Relaxed point defects in Ca2IrSi (R3m)

Each is one defect in a periodic cell, named by the atoms that it adds and removes. Nearby atoms may have rearranged, and its site needn't be the most stable one. Unless it was free, the lattice is the bulk crystal's, which may come from another functional.

One Ir vacancy (Ca24Ir11Si12, net moment 0.7 μB), relaxed in r2SCAN+rVV10:
47
Lattice="-8.1444 2.3511 -7.6485 -2.0361 -8.2288 -7.6485 8.1444 4.7021 30.5938" pbc="T T T"
Ca -4.088 -4.722 -7.629
Ca -6.134 -1.18 -7.629
Ir -2.019 -5.973 -5.654
Si -6.036 -3.485 -5.659
Ir -4.015 -2.318 -5.674
Ir -6.182 1.238 -5.654
Ca -4.079 -4.702 -3.689
Ca -6.112 -1.181 -3.689
Ca -6.08 -3.511 -0.053
Ca -2.001 -3.487 0.012
Ca -4.02 0.011 0.012
Ir 0.008 -4.789 1.999
Si 0.022 -2.436 2.007
Si -3.943 -2.276 1.993
Ir -1.908 -1.102 1.993
Si -2.099 1.237 2.007
Ir -4.144 2.402 1.999
Ca -2.011 -3.482 3.99
Ca -4.021 -0.001 3.99
Ca 0.024 0.014 4.049
Ca -0.003 -2.326 7.705
Ca 1.984 1.145 7.728
Ca -2.015 1.16 7.705
Ir 2.049 -3.648 9.632
Si -2.103 -1.214 9.649
Ir -2.135 3.598 9.632
Si 2.156 -1.344 9.654
Si -0.086 2.539 9.654
Ca -0.015 -2.349 11.571
Ca 1.986 1.146 11.571
Ca -2.042 1.161 11.571
Ca -2.006 -1.158 15.252
Ca 2.012 -1.166 15.283
Ca -0.003 2.326 15.283
Ir 4.029 -2.409 17.257
Si 4.069 -0.082 17.265
Si 0.098 0.057 17.297
Ir 2.14 1.235 17.274
Si 1.964 3.564 17.265
Ir -0.072 4.694 17.257
Ca 2.043 -1.179 19.255
Ca 0 2.359 19.255
Ca 4.099 2.367 19.309
Ca 6.074 3.507 22.915
Si 6.088 1.062 24.918
Si 3.963 4.741 24.918
Ca 6.067 3.503 26.933
